HfTiCl6 (P-31m)

This crystal was derived from HfTiBr6 (P-31m; itself a constructed crystal) by replacing Br by Cl.

VASP relaxed the cell in r2SCAN+D3(BJ), with PBE PAW potentials (Cl, Ti_sv, Hf_pv), a 450 eV cutoff, Gaussian smearing of 0.1 eV. That geometry also served for the hybrid HSE06+D3(BJ) (VASP) and EV93 (VASP). A copy was also relaxed with rev-vdW-DF2 (VASP).

Computing times, on virtual CPUs of a shared Intel Xeon server
Method | k-points | One run
r2SCAN+D3(BJ) (VASP) | 7×7×7 | not given
r2SCAN+D3(BJ) (GPAW) | 7×7×7 | 4.4 min on 8 CPUs
rev-vdW-DF2 (VASP) | 7×7×7 | not given
EV93 (VASP) | 7×7×7 | not given
HSE06+D3(BJ) (VASP) | 6×6×6 | not given
One run is the wall time to compute the 8-atom cell from scratch, at fixed geometry with those k-points, plus any analysis of its bands, orbitals and charges, which differs between methods. HSE06+D3(BJ) (VASP) takes its exact exchange from every second k-point along each axis.

r2SCAN+D3(BJ) tends to overstate a metal's moments. r2SCAN+D3(BJ) often misses the gap of magnetic compounds like this one. EV93 is Engel and Vosko's GGA, whose exchange was fitted to atoms' potentials and not to energies. The density of states is a broadened average over interpolated bands, and can be 20% or more from the value at the Fermi level itself. The spins were started parallel, and another order may lie lower. The k-mesh alone can make changes of about 3% in the density of states, so its trend here is hardly resolved. A review of the runs doubts the spin moment per atom from rev-vdW-DF2 (VASP), EV93 (VASP) and r2SCAN+D3(BJ) (VASP), as the k-mesh, or the interpolation on it, may be too coarse.

Property | r2SCAN+D3(BJ) | rev-vdW-DF2 | HSE06+D3(BJ) | EV93
Formation energy (eV/atom) | −2.011 | −1.867 | n/a | n/a
Spin moment per atom (μB) | 0.07 | 0.07 | 0.00 | 0.07
Volume per atom (Å³) | 24.72 | 24.62 | n/a | n/a
Density of states within 0.4 eV of E_F (states/eV per atom) | 0.41 | 0.51 | n/a | 0.45

It has no band gap in r2SCAN+D3(BJ), and the states at the Fermi level are mainly Ti d. PBEsol+DMFT in the program w2dynamics has no result, as its Monte Carlo chains stayed in different states.

The crystal is trigonal (P-31m). Its primitive cell in extended XYZ format, in Å:
8
Lattice="6.2474 0 0 -3.1237 5.4104 0 0 0 5.8511" pbc="T T T"
Ti 0 0 2.926
Cl 1.978 0 1.483
Cl 4.27 0 4.368
Cl -0.989 1.713 1.483
Cl -2.135 3.698 4.368
Cl 2.135 3.698 1.483
Cl 0.989 1.713 4.368
Hf 0 0 0